Relaxed structures: P63/mmc MoSe2(0001) on Fm-3m SnTe(111)

7 cells of MoSe2(0001) on 4 of SnTe(111), with [41-50] along [10-1]; the film is strained by +2.3% and +2.3% in the plane and −0.9% along its normal. The learned potential PET-MAD placed the film on the substrate, for up to three pairs of terminations. DFT then relaxed up to 6 Å on each side of the interface, with the rest of the substrate held and the rest of the film rigid, and the same atoms of each slab alone.

The interface (28 Mo, 56 Se, 28 Sn and 28 Te atoms), relaxed in r2SCAN+rVV10:
140
Lattice="-8.9622 0 0 4.4811 -7.7615 0 0 0 64" pbc="T T F"
Sn -0.058 -5.209 6.779
Sn -2.298 -1.329 6.779
Te 2.212 -6.482 8.251
Te -2.199 -6.432 8.31
Te -4.44 -2.551 8.31
Te -0.029 -2.602 8.251
Sn -2.295 -3.905 9.999
Sn -4.535 -0.024 9.999
Sn 2.21 -3.907 10.306
Sn -0.03 -0.026 10.306
Te -4.503 -5.185 11.968
Te 0.037 -5.148 12.036
Te -6.744 -1.305 11.968
Te -2.204 -1.267 12.036
Sn -2.24 -6.468 13.841
Sn 2.24 -6.468 13.841
Sn -4.481 -2.587 13.841
Sn 0 -2.587 13.841
Te -2.24 -3.881 15.671
Te 2.241 -3.881 15.671
Te -4.481 0 15.671
Te 0 0 15.671
Sn -4.481 -5.174 17.5
Sn 0 -5.174 17.5
Sn -6.722 -1.294 17.5
Sn -2.24 -1.294 17.5
Te -2.24 -6.468 19.329
Te 2.24 -6.468 19.329
Te -4.481 -2.587 19.329
Te 0 -2.587 19.329
Sn -2.24 -3.881 21.159
Sn 2.241 -3.881 21.159
Sn -4.481 0 21.159
Sn 0 0 21.159
Te -4.481 -5.174 22.988
Te 0 -5.174 22.988
Te -6.722 -1.294 22.988
Te -2.24 -1.294 22.988
Sn -2.24 -6.468 24.818
Sn 2.24 -6.468 24.818
Sn -4.481 -2.587 24.818
Sn 0 -2.587 24.818
Te 4.476 -7.753 26.645
Te -2.261 -3.89 26.628
Te 2.223 -3.88 26.631
Te -4.481 -0.014 26.613
Sn -4.457 -5.136 28.31
Sn -6.701 -1.269 28.3
Sn 0.056 -5.144 28.625
Sn -2.191 -1.242 28.648
Te -2.329 -6.476 30.283
Te 0.08 -2.566 30.272
Te 2.23 -6.474 30.373
Te -4.486 -2.62 30.367
Sn -0.023 -7.716 31.71
Sn -2.101 -3.848 31.687
Se -4.319 -6.921 34.484
Se -1.117 -5.797 34.486
Se 2.087 -4.699 34.48
Se -3.692 -3.592 34.513
Se -0.478 -2.484 34.499
Se -6.242 -1.377 34.484
Se -3.012 -0.273 34.511
Mo -2.399 -7.285 36.113
Mo 0.808 -6.174 36.116
Mo -4.966 -5.08 36.129
Mo -1.763 -3.955 36.133
Mo 1.446 -2.861 36.127
Mo -4.324 -1.736 36.127
Mo -1.099 -0.638 36.141
Se -1.115 -5.811 37.748
Se -4.305 -6.917 37.76
Se 2.081 -4.706 37.757
Se -3.687 -3.589 37.759
Se -0.47 -2.49 37.765
Se -6.242 -1.369 37.752
Se -3.033 -0.261 37.756
Se -2.393 -7.285 40.967
Se 0.808 -6.176 40.967
Se -4.953 -5.067 40.967
Se -1.752 -3.958 40.967
Se 1.448 -2.849 40.967
Se -4.313 -1.741 40.967
Se -1.112 -0.632 40.967
Mo -4.313 -6.914 42.603
Mo -1.112 -5.806 42.603
Mo 2.089 -4.697 42.603
Mo -3.672 -3.588 42.603
Mo -0.472 -2.479 42.603
Mo -6.233 -1.371 42.603
Mo -3.032 -0.262 42.603
Se -2.392 -7.285 44.239
Se 0.809 -6.177 44.239
Se -4.953 -5.068 44.239
Se -1.752 -3.959 44.239
Se 1.449 -2.85 44.239
Se -4.313 -1.742 44.239
Se -1.112 -0.633 44.239
Se -4.311 -6.918 47.47
Se -1.111 -5.809 47.47
Se 2.09 -4.7 47.47
Se -3.671 -3.592 47.47
Se -0.471 -2.483 47.47
Se -6.232 -1.374 47.47
Se -3.031 -0.265 47.47
Mo -2.391 -7.288 49.105
Mo 0.809 -6.179 49.105
Mo -4.952 -5.07 49.105
Mo -1.751 -3.962 49.105
Mo 1.45 -2.853 49.105
Mo -4.312 -1.744 49.105
Mo -1.111 -0.635 49.105
Se -4.311 -6.917 50.74
Se -1.11 -5.809 50.74
Se 2.091 -4.7 50.74
Se -3.671 -3.591 50.74
Se -0.47 -2.482 50.74
Se -6.231 -1.374 50.74
Se -3.03 -0.265 50.74
Se -2.398 -7.287 53.979
Se 0.802 -6.179 53.979
Se -4.959 -5.07 53.979
Se -1.758 -3.961 53.979
Se 1.442 -2.852 53.979
Se -4.319 -1.743 53.979
Se -1.118 -0.635 53.979
Mo -4.319 -6.916 55.604
Mo -1.118 -5.807 55.604
Mo 2.083 -4.698 55.604
Mo -3.679 -3.59 55.604
Mo -0.478 -2.481 55.604
Mo -6.239 -1.372 55.604
Mo -3.038 -0.263 55.604
Se -2.397 -7.285 57.235
Se 0.803 -6.177 57.235
Se -4.958 -5.068 57.235
Se -1.757 -3.959 57.235
Se 1.443 -2.85 57.235
Se -4.318 -1.741 57.235
Se -1.117 -0.633 57.235

The strained slab of P63/mmc MoSe2(0001) alone (28 Mo and 56 Se atoms), relaxed in r2SCAN+rVV10:
84
Lattice="-8.9622 0 0 4.4811 -7.7615 0 0 0 35.84" pbc="T T F"
Se -4.312 -6.901 6.544
Se -1.111 -5.792 6.544
Se 2.09 -4.683 6.544
Se -3.672 -3.575 6.544
Se -0.471 -2.466 6.544
Se -6.232 -1.357 6.544
Se -3.031 -0.248 6.544
Mo -2.392 -7.27 8.173
Mo 0.809 -6.162 8.173
Mo -4.953 -5.053 8.173
Mo -1.752 -3.944 8.173
Mo 1.449 -2.835 8.173
Mo -4.313 -1.726 8.173
Mo -1.112 -0.618 8.173
Se -4.312 -6.901 9.805
Se -1.111 -5.792 9.805
Se 2.09 -4.684 9.805
Se -3.671 -3.575 9.805
Se -0.471 -2.466 9.805
Se -6.232 -1.357 9.805
Se -3.031 -0.249 9.805
Se -2.386 -7.279 13.033
Se 0.815 -6.17 13.033
Se -4.946 -5.061 13.033
Se -1.745 -3.952 13.033
Se 1.455 -2.844 13.033
Se -4.306 -1.735 13.033
Se -1.105 -0.626 13.033
Mo -4.305 -6.909 14.668
Mo -1.105 -5.8 14.668
Mo 2.096 -4.691 14.668
Mo -3.665 -3.582 14.668
Mo -0.465 -2.474 14.668
Mo -6.226 -1.365 14.668
Mo -3.025 -0.256 14.668
Se -2.385 -7.28 16.305
Se 0.816 -6.171 16.305
Se -4.946 -5.062 16.305
Se -1.745 -3.953 16.305
Se 1.456 -2.845 16.305
Se -4.306 -1.736 16.305
Se -1.105 -0.627 16.305
Se -4.304 -6.912 19.536
Se -1.104 -5.803 19.536
Se 2.097 -4.695 19.536
Se -3.664 -3.586 19.536
Se -0.464 -2.477 19.536
Se -6.225 -1.368 19.536
Se -3.024 -0.26 19.536
Mo -2.384 -7.282 21.171
Mo 0.816 -6.173 21.171
Mo -4.945 -5.065 21.171
Mo -1.744 -3.956 21.171
Mo 1.456 -2.847 21.171
Mo -4.305 -1.738 21.171
Mo -1.104 -0.629 21.171
Se -4.304 -6.912 22.806
Se -1.103 -5.803 22.806
Se 2.098 -4.694 22.806
Se -3.664 -3.585 22.806
Se -0.463 -2.477 22.806
Se -6.224 -1.368 22.806
Se -3.023 -0.259 22.806
Se -2.392 -7.282 26.045
Se 0.809 -6.173 26.045
Se -4.952 -5.064 26.045
Se -1.751 -3.955 26.045
Se 1.449 -2.846 26.045
Se -4.312 -1.738 26.045
Se -1.111 -0.629 26.045
Mo -4.312 -6.91 27.67
Mo -1.111 -5.801 27.67
Mo 2.09 -4.693 27.67
Mo -3.672 -3.584 27.67
Mo -0.471 -2.475 27.67
Mo -6.232 -1.366 27.67
Mo -3.031 -0.258 27.67
Se -2.39 -7.279 29.301
Se 0.81 -6.171 29.301
Se -4.951 -5.062 29.301
Se -1.75 -3.953 29.301
Se 1.45 -2.844 29.301
Se -4.311 -1.736 29.301
Se -1.11 -0.627 29.301
